Relaxed surfaces of Ti2Ge (P63/mmc)

Miller indices refer to the conventional cell with roughly a = 4.5 Å, c = 5.4 Å. A slab's termination, or an adsorbate's site, needn't be the most stable one. Unless it was free, the lattice is the bulk crystal's, which may come from another functional.

A (11-20) slab (20 Ge and 40 Ti atoms), relaxed in r2SCAN+rVV10:
60
Lattice="7.7663 0 0 0 10.678 0 0 0 23.6677" pbc="T T F"
Ge 2.406 1.335 7.145
Ge 2.406 6.674 7.145
Ge 5.353 4.004 7.155
Ge 5.353 9.343 7.155
Ti 5.031 1.335 7.346
Ti 2.73 4.004 7.328
Ti 5.031 6.674 7.346
Ti 2.73 9.343 7.328
Ti 7.75 0.005 7.49
Ti 7.75 2.664 7.49
Ti 7.75 5.344 7.49
Ti 7.75 8.003 7.49
Ti 3.889 0 9.537
Ti 3.889 2.67 9.537
Ti 3.889 5.339 9.537
Ti 3.889 8.009 9.537
Ti 1.302 1.335 9.595
Ge 6.436 1.335 9.559
Ge 1.337 4.004 9.56
Ti 6.473 4.004 9.598
Ti 1.302 6.674 9.595
Ge 6.436 6.674 9.559
Ge 1.337 9.343 9.56
Ti 6.473 9.343 9.598
Ge 2.613 1.335 11.834
Ti 5.199 1.335 11.834
Ti 0.006 2.677 11.834
Ti 2.58 4.004 11.834
Ge 5.165 4.004 11.834
Ti 0.006 5.331 11.834
Ge 2.613 6.674 11.834
Ti 5.199 6.674 11.834
Ti 0.006 8.016 11.834
Ti 2.58 9.343 11.834
Ge 5.165 9.343 11.834
Ti 0.006 10.67 11.834
Ti 3.889 0 14.131
Ti 1.302 1.335 14.073
Ge 6.436 1.335 14.109
Ti 3.889 2.67 14.131
Ge 1.337 4.004 14.108
Ti 6.473 4.004 14.07
Ti 3.889 5.339 14.131
Ti 1.302 6.674 14.073
Ge 6.436 6.674 14.109
Ti 3.889 8.009 14.131
Ge 1.337 9.343 14.108
Ti 6.473 9.343 14.07
Ti 7.75 0.005 16.178
Ti 7.75 2.664 16.178
Ti 7.75 5.344 16.178
Ti 7.75 8.003 16.178
Ti 5.031 1.335 16.322
Ti 2.73 4.004 16.34
Ti 5.031 6.674 16.322
Ti 2.73 9.343 16.34
Ge 2.406 1.335 16.523
Ge 5.353 4.004 16.513
Ge 2.406 6.674 16.523
Ge 5.353 9.343 16.513

A (10-12) slab (20 Ge and 40 Ti atoms), relaxed in r2SCAN+rVV10:
60
Lattice="4.4839 0 0 0 18.8489 0 0 0 24.2326" pbc="T T F"
Ge 0 2.751 7.316
Ge 0 12.176 7.316
Ti 2.242 7.72 7.435
Ti 2.242 17.145 7.435
Ti 2.242 4.611 7.718
Ti 2.242 14.035 7.718
Ti 0 0.011 7.785
Ti 0 9.436 7.785
Ge 0 6.483 7.918
Ge 0 15.907 7.918
Ti 2.242 1.879 8.138
Ti 2.242 11.304 8.138
Ti 0 4.41 9.506
Ti 0 13.834 9.506
Ge 2.242 9.148 9.562
Ge 2.242 18.573 9.562
Ti 2.242 6.262 9.872
Ti 2.242 15.687 9.872
Ti 0 1.501 9.973
Ti 0 10.926 9.973
Ge 2.242 3.342 10.302
Ti 0 8.027 10.26
Ge 2.242 12.766 10.302
Ti 0 17.451 10.26
Ge 0 5.922 11.731
Ge 0 15.346 11.731
Ti 2.242 1.192 11.764
Ti 2.242 10.617 11.764
Ti 0 3.023 12.108
Ti 2.242 7.745 12.128
Ti 0 12.447 12.108
Ti 2.242 17.17 12.128
Ge 0 0.121 12.504
Ti 2.242 4.861 12.477
Ge 0 9.546 12.504
Ti 2.242 14.286 12.477
Ge 2.242 2.7 13.936
Ge 2.242 12.124 13.936
Ti 0 7.444 13.986
Ti 0 16.869 13.986
Ti 0 4.555 14.269
Ti 0 13.979 14.269
Ti 2.242 9.226 14.371
Ti 2.242 18.65 14.371
Ti 0 1.642 14.698
Ge 2.242 6.32 14.682
Ti 0 11.067 14.698
Ge 2.242 15.745 14.682
Ti 2.242 4.142 16.084
Ti 2.242 13.566 16.084
Ge 0 9.022 16.321
Ge 0 18.447 16.321
Ti 0 6.033 16.44
Ti 0 15.457 16.44
Ti 2.242 1.43 16.503
Ti 2.242 10.855 16.503
Ti 2.242 7.769 16.79
Ti 2.242 17.194 16.79
Ge 0 3.279 16.916
Ge 0 12.703 16.916

A (22-41) slab (20 Ge and 40 Ti atoms, net moment 2.3 μB), relaxed in r2SCAN+rVV10 with the first 24 atoms held:
60
Lattice="7.7663 0 0 3.8831 10.9108 0 0 0 25.3947" pbc="T T F"
Ti 1.294 0.846 10.641
Ge 6.472 0.846 10.641
Ti 3.883 2.159 10.917
Ge 1.294 3.458 11.19
Ti 6.472 3.458 11.19
Ti 3.883 4.757 11.462
Ge 6.472 6.071 11.738
Ti 9.061 6.071 11.738
Ti 3.883 7.384 12.014
Ti 6.472 8.683 12.287
Ge 9.061 8.683 12.287
Ti 3.883 9.983 12.56
Ge 2.589 0.385 12.835
Ti 5.178 0.385 12.835
Ti 7.766 1.698 13.111
Ti 2.589 2.997 13.384
Ge 5.178 2.997 13.384
Ti 7.766 4.297 13.657
Ge 2.589 5.61 13.932
Ti 5.178 5.61 13.932
Ti 7.766 6.923 14.208
Ge 5.178 8.223 14.481
Ti 10.355 8.223 14.481
Ti 7.766 9.522 14.754
Ti 8.985 7.222 7.446
Ge 6.502 6.95 7.461
Ti 3.974 8.206 7.74
Ge 9.267 9.744 7.731
Ti 6.626 9.613 7.898
Ge 2.443 1.326 8.295
Ti 3.928 10.856 8.309
Ti 5.053 1.326 8.459
Ti 7.766 2.575 8.816
Ge 5.293 3.904 8.884
Ti 2.701 3.878 8.966
Ti 7.755 5.239 9.277
Ge 2.52 6.468 9.507
Ti 5.112 6.493 9.545
Ti 7.778 7.845 9.838
Ge 5.212 9.128 10.072
Ti 10.364 9.091 10.071
Ti 7.778 10.462 10.335
Ti 5.179 10.865 15.034
Ge 10.319 10.835 15.052
Ti 3.865 1.248 15.326
Ti 6.488 2.578 15.539
Ge 1.336 2.583 15.636
Ti 3.907 3.835 15.91
Ti 9.002 5.218 16.141
Ge 6.38 5.214 16.212
Ti 3.906 6.521 16.322
Ti 6.638 7.797 16.659
Ti 3.881 9.08 16.82
Ge 9.252 7.738 16.892
Ti 8.898 10.338 17.207
Ti 7.7 0.824 17.36
Ge 6.265 10.28 17.408
Ti 2.609 1.912 17.77
Ge 5.165 2.076 17.757
Ti 7.574 3.357 17.826

A (20-23) slab (16 Ge and 32 Ti atoms, net moment 4.4 μB), relaxed in r2SCAN+rVV10 with the first 18 atoms held:
48
Lattice="4.4839 0 0 2.2419 15.8028 0 0 0 24.7581" pbc="T T F"
Ge 4.484 10.025 10.63
Ti 2.242 11.886 10.744
Ge 4.484 13.738 10.848
Ti 2.242 5.359 11.286
Ti 4.484 7.21 11.39
Ti 2.242 9.071 11.504
Ge 4.484 0.693 11.942
Ti 2.242 2.554 12.056
Ge 4.484 4.405 12.16
Ti 4.484 11.829 12.598
Ti 2.242 13.68 12.702
Ti 4.484 15.541 12.816
Ge 2.242 7.163 13.254
Ti 4.484 9.024 13.368
Ge 2.242 10.875 13.472
Ti 4.484 2.497 13.91
Ti 2.242 4.348 14.014
Ti 4.484 6.209 14.128
Ti 2.242 1.889 7.421
Ti 2.242 5.46 7.546
Ti 4.484 3.546 7.572
Ge 2.242 12.746 7.967
Ge 4.484 0.695 8.074
Ti 4.484 14.631 8.136
Ti 4.484 8.286 8.694
Ti 2.242 10.093 8.822
Ti 4.484 11.986 8.911
Ge 2.242 3.598 9.336
Ti 4.484 5.435 9.428
Ge 2.242 7.263 9.483
Ti 2.242 14.69 9.939
Ti 2.242 0.764 10.035
Ti 4.484 2.564 10.177
Ge 4.484 13.616 14.545
Ti 2.242 15.507 14.62
Ge 2.242 1.515 14.774
Ti 2.242 8.89 15.279
Ti 4.484 10.773 15.436
Ti 2.242 12.803 15.496
Ge 4.484 4.382 15.976
Ti 2.242 6.195 15.959
Ge 4.484 8.013 16.127
Ti 4.484 15.362 16.464
Ti 4.484 1.5 16.552
Ti 2.242 3.246 16.658
Ge 2.242 10.847 17.058
Ti 4.484 12.731 17.255
Ge 2.242 14.713 17.434

A (20-23) slab (16 Ge and 32 Ti atoms, net moment 1.4 μB), relaxed in r2SCAN+rVV10 with the first 18 atoms held:
48
Lattice="4.4839 0 0 2.2419 15.8028 0 0 0 24.7581" pbc="T T F"
Ti 4.484 8.222 10.63
Ti 2.242 10.073 10.734
Ti 4.484 11.934 10.848
Ge 2.242 3.555 11.286
Ti 4.484 5.416 11.4
Ge 2.242 7.267 11.504
Ti 2.242 14.692 11.942
Ti 2.242 0.74 12.046
Ti 4.484 2.601 12.16
Ge 4.484 10.025 12.598
Ti 2.242 11.886 12.712
Ge 4.484 13.738 12.816
Ti 2.242 5.359 13.254
Ti 4.484 7.21 13.358
Ti 2.242 9.071 13.472
Ge 4.484 0.693 13.91
Ti 2.242 2.554 14.024
Ge 4.484 4.405 14.128
Ge 4.484 15.576 7.341
Ti 4.484 1.709 7.526
Ge 2.242 3.555 7.64
Ti 2.242 11.19 8.093
Ti 4.484 12.945 8.191
Ti 2.242 14.883 8.283
Ge 4.484 6.415 8.636
Ti 2.242 8.224 8.79
Ge 4.484 10.053 8.768
Ti 2.242 1.691 9.313
Ti 4.484 3.628 9.281
Ti 2.242 5.517 9.473
Ge 2.242 12.918 9.977
Ti 4.484 14.725 10.145
Ge 4.484 0.813 10.218
Ti 4.484 11.86 14.594
Ti 2.242 13.683 14.713
Ti 4.484 15.54 14.795
Ge 2.242 7.16 15.252
Ti 4.484 8.993 15.333
Ge 2.242 10.818 15.436
Ti 4.484 2.43 15.84
Ti 2.242 4.34 15.928
Ti 4.484 6.149 16.071
Ti 2.242 15.606 16.619
Ge 4.484 13.766 16.689
Ge 2.242 1.673 16.789
Ti 2.242 8.896 17.213
Ti 4.484 10.896 17.187
Ti 2.242 12.56 17.309

A (11-21) slab (20 Ge and 40 Ti atoms), relaxed in r2SCAN+rVV10:
60
Lattice="7.7663 0 0 0 11.5812 0 0 0 26.0634" pbc="T T F"
Ti 7.521 8.989 7.635
Ge 5.2 10.375 7.896
Ti 2.634 10.507 7.901
Ti 7.732 11.492 8.514
Ge 2.38 1.372 8.696
Ti 5.009 1.267 8.914
Ti 1.341 7.087 8.929
Ge 6.563 6.878 8.963
Ti 4.001 8.28 9.355
Ti 7.746 2.428 9.481
Ti 2.684 3.715 9.843
Ge 5.279 3.713 9.819
Ge 1.368 9.474 9.904
Ti 6.512 9.45 9.996
Ti 3.889 10.68 10.439
Ti 0.01 4.933 10.478
Ti 1.314 0.333 10.935
Ge 6.45 0.378 10.939
Ti 5.139 6.17 10.926
Ge 2.565 6.127 10.95
Ti 3.881 1.627 11.449
Ti 0.033 7.381 11.531
Ge 1.337 2.84 11.925
Ti 6.486 2.843 11.979
Ti 2.59 8.579 12.011
Ge 5.166 8.595 12.026
Ti 3.878 4.07 12.477
Ti 0.027 9.839 12.546
Ti 1.286 5.284 13.032
Ge 6.44 5.286 13.032
Ge 2.61 11.077 13.032
Ti 5.2 11.075 13.031
Ti 0.027 0.732 13.518
Ti 3.878 6.5 13.585
Ge 5.166 1.974 14.036
Ti 2.59 1.993 14.053
Ge 1.337 7.729 14.138
Ti 6.486 7.73 14.085
Ti 0.033 3.189 14.532
Ti 3.881 8.943 14.615
Ge 2.565 4.445 15.114
Ti 5.139 4.399 15.136
Ti 1.314 10.236 15.128
Ge 6.45 10.194 15.125
Ti 0.01 5.637 15.585
Ti 3.889 11.472 15.624
Ti 6.511 1.122 16.067
Ge 1.366 1.095 16.158
Ti 2.683 6.857 16.222
Ge 5.278 6.857 16.244
Ti 7.745 8.143 16.582
Ti 4.001 2.291 16.708
Ti 1.34 3.482 17.134
Ge 6.562 3.693 17.101
Ti 5.008 9.302 17.149
Ge 2.379 9.199 17.368
Ti 7.731 10.66 17.549
Ti 2.634 0.065 18.162
Ge 5.199 0.195 18.167
Ti 7.52 1.582 18.428

A (0001) slab (4 Ge and 8 Ti atoms, net moment 2.1 μB), relaxed in r2SCAN+rVV10 with the first 6 atoms held:
12
Lattice="4.4839 0 0 -2.2419 3.8831 0 0 0 24.0361" pbc="T T F"
Ti 0 0 10.005
Ti 2.242 1.294 11.347
Ge 0 2.589 11.347
Ti 0 0 12.689
Ge 2.242 1.294 14.017
Ti 0 2.589 14.017
Ti 0 0 7.522
Ge 2.242 1.294 8.419
Ti 0 2.589 8.796
Ti 0 0 15.378
Ti 2.242 1.294 16.583
Ge 0 2.589 16.738

A (10-10) slab (12 Ge and 24 Ti atoms, net moment 1.3 μB), relaxed in r2SCAN+rVV10 with the first 12 atoms held:
36
Lattice="4.4839 0 0 0 10.678 0 0 0 25.055" pbc="T T F"
Ti 2.242 2.677 11.233
Ti 2.242 5.332 11.233
Ti 2.242 8.016 11.233
Ti 2.242 10.671 11.233
Ge 0 1.335 12.528
Ti 0 4.004 12.528
Ge 0 6.674 12.528
Ti 0 9.343 12.528
Ti 2.242 1.335 13.822
Ge 2.242 4.004 13.822
Ti 2.242 6.674 13.822
Ge 2.242 9.343 13.822
Ti 0 2.766 7.484
Ti 0 5.242 7.484
Ti 0 8.106 7.483
Ti 0 10.581 7.483
Ge 2.242 1.335 8.36
Ge 2.242 6.674 8.36
Ti 2.242 4.004 8.65
Ti 2.242 9.343 8.65
Ti 0 1.334 9.872
Ti 0 6.674 9.872
Ge 0 4.004 9.958
Ge 0 9.343 9.958
Ti 0 2.666 15.15
Ti 0 5.342 15.15
Ti 0 0.017 15.158
Ti 0 7.991 15.158
Ge 2.242 1.337 16.367
Ge 2.242 6.671 16.367
Ti 2.242 4.004 16.548
Ti 2.242 9.343 16.55
Ti 0 1.322 17.585
Ti 0 6.687 17.585
Ge 0 4.004 17.677
Ge 0 9.343 17.698

A (11-22) slab (24 Ge and 48 Ti atoms), relaxed in r2SCAN+rVV10:
72
Lattice="7.7663 0 0 0 13.9442 0 0 0 24.9916" pbc="T T F"
Ti 7.576 4.719 7.55
Ti 7.576 11.691 7.55
Ge 6.549 2.336 8.213
Ge 5.177 5.887 8.201
Ti 2.62 6.116 8.187
Ge 6.549 9.308 8.213
Ge 5.177 12.859 8.201
Ti 2.62 13.088 8.187
Ti 1.332 2.52 8.26
Ti 1.332 9.492 8.26
Ti 3.975 3.54 8.997
Ti 3.975 10.512 8.997
Ti 7.743 0.005 9.077
Ti 7.743 6.977 9.077
Ge 2.541 1.02 9.94
Ti 5.12 1.044 9.852
Ti 6.512 4.509 9.95
Ge 1.36 4.56 9.866
Ge 2.541 7.992 9.94
Ti 5.12 8.017 9.852
Ge 1.36 11.532 9.866
Ti 6.512 11.481 9.95
Ti 3.868 5.536 10.736
Ti 3.868 12.508 10.736
Ti 0.019 2.037 10.808
Ti 0.019 9.009 10.808
Ti 2.582 3.062 11.618
Ge 5.173 3.051 11.616
Ge 6.459 6.589 11.61
Ti 2.582 10.034 11.618
Ge 5.173 10.023 11.616
Ge 6.459 13.561 11.61
Ti 1.287 6.542 11.675
Ti 1.287 13.514 11.675
Ti 3.886 0.611 12.479
Ti 0.003 4.08 12.513
Ti 3.886 7.583 12.479
Ti 0.003 11.052 12.513
Ti 5.17 5.121 13.317
Ti 5.17 12.093 13.317
Ge 1.29 1.64 13.376
Ti 6.465 1.629 13.373
Ge 2.576 5.074 13.382
Ge 1.29 8.612 13.376
Ti 6.465 8.601 13.373
Ge 2.576 12.046 13.382
Ti 3.902 2.654 14.184
Ti 3.902 9.626 14.184
Ti 7.752 6.127 14.256
Ti 7.752 13.099 14.256
Ti 2.629 0.182 15.042
Ti 2.629 7.154 15.042
Ge 5.243 0.131 15.126
Ti 1.237 3.646 15.14
Ge 6.424 3.671 15.052
Ge 5.243 7.103 15.126
Ti 1.237 10.618 15.14
Ge 6.424 10.643 15.052
Ti 3.86 4.686 15.914
Ti 3.86 11.658 15.914
Ti 0.092 1.151 15.995
Ti 0.092 8.123 15.995
Ti 5.215 2.171 16.732
Ti 5.215 9.143 16.732
Ge 2.666 2.355 16.779
Ti 6.503 5.547 16.804
Ge 1.294 5.776 16.791
Ge 2.666 9.327 16.779
Ti 6.503 12.519 16.804
Ge 1.294 12.748 16.791
Ti 3.692 6.944 17.441
Ti 3.692 13.916 17.441

A (10-11) slab (16 Ge and 32 Ti atoms), relaxed in r2SCAN+rVV10:
48
Lattice="4.4839 0 0 0 13.2036 0 0 0 27.2615" pbc="T T F"
Ti 0 1.914 7.426
Ge 2.242 0.169 7.602
Ge 0 6.686 7.67
Ti 2.242 6.332 8.641
Ti 0 12.859 8.716
Ti 0 4.328 8.926
Ti 2.242 10.936 8.951
Ti 2.242 2.452 9.114
Ti 0 8.999 9.051
Ge 0 1.742 10.241
Ge 2.242 8.35 10.239
Ti 0 6.497 10.516
Ti 2.242 13.036 10.525
Ge 2.242 4.655 10.656
Ge 0 11.185 10.678
Ti 0 3.891 11.795
Ti 2.242 10.485 11.817
Ti 2.242 2.037 12.049
Ti 0 8.645 12.051
Ti 0 0.15 12.292
Ti 2.242 6.79 12.314
Ge 0 6.038 13.353
Ge 2.242 12.641 13.376
Ti 2.242 4.194 13.614
Ti 0 10.788 13.638
Ge 0 2.342 13.876
Ge 2.242 8.945 13.899
Ti 0 8.192 14.938
Ti 2.242 1.629 14.96
Ti 2.242 6.337 15.201
Ti 0 12.945 15.203
Ti 0 4.497 15.435
Ti 2.242 11.091 15.457
Ge 2.242 3.798 16.574
Ge 0 10.328 16.596
Ti 0 1.946 16.727
Ti 2.242 8.485 16.736
Ge 2.242 0.037 17.011
Ge 0 6.632 17.013
Ti 0 12.53 18.138
Ti 2.242 5.984 18.201
Ti 0 4.046 18.301
Ti 2.242 10.654 18.326
Ti 2.242 2.124 18.535
Ti 0 8.651 18.611
Ge 2.242 8.296 19.582
Ge 0 1.61 19.651
Ti 2.242 13.068 19.826
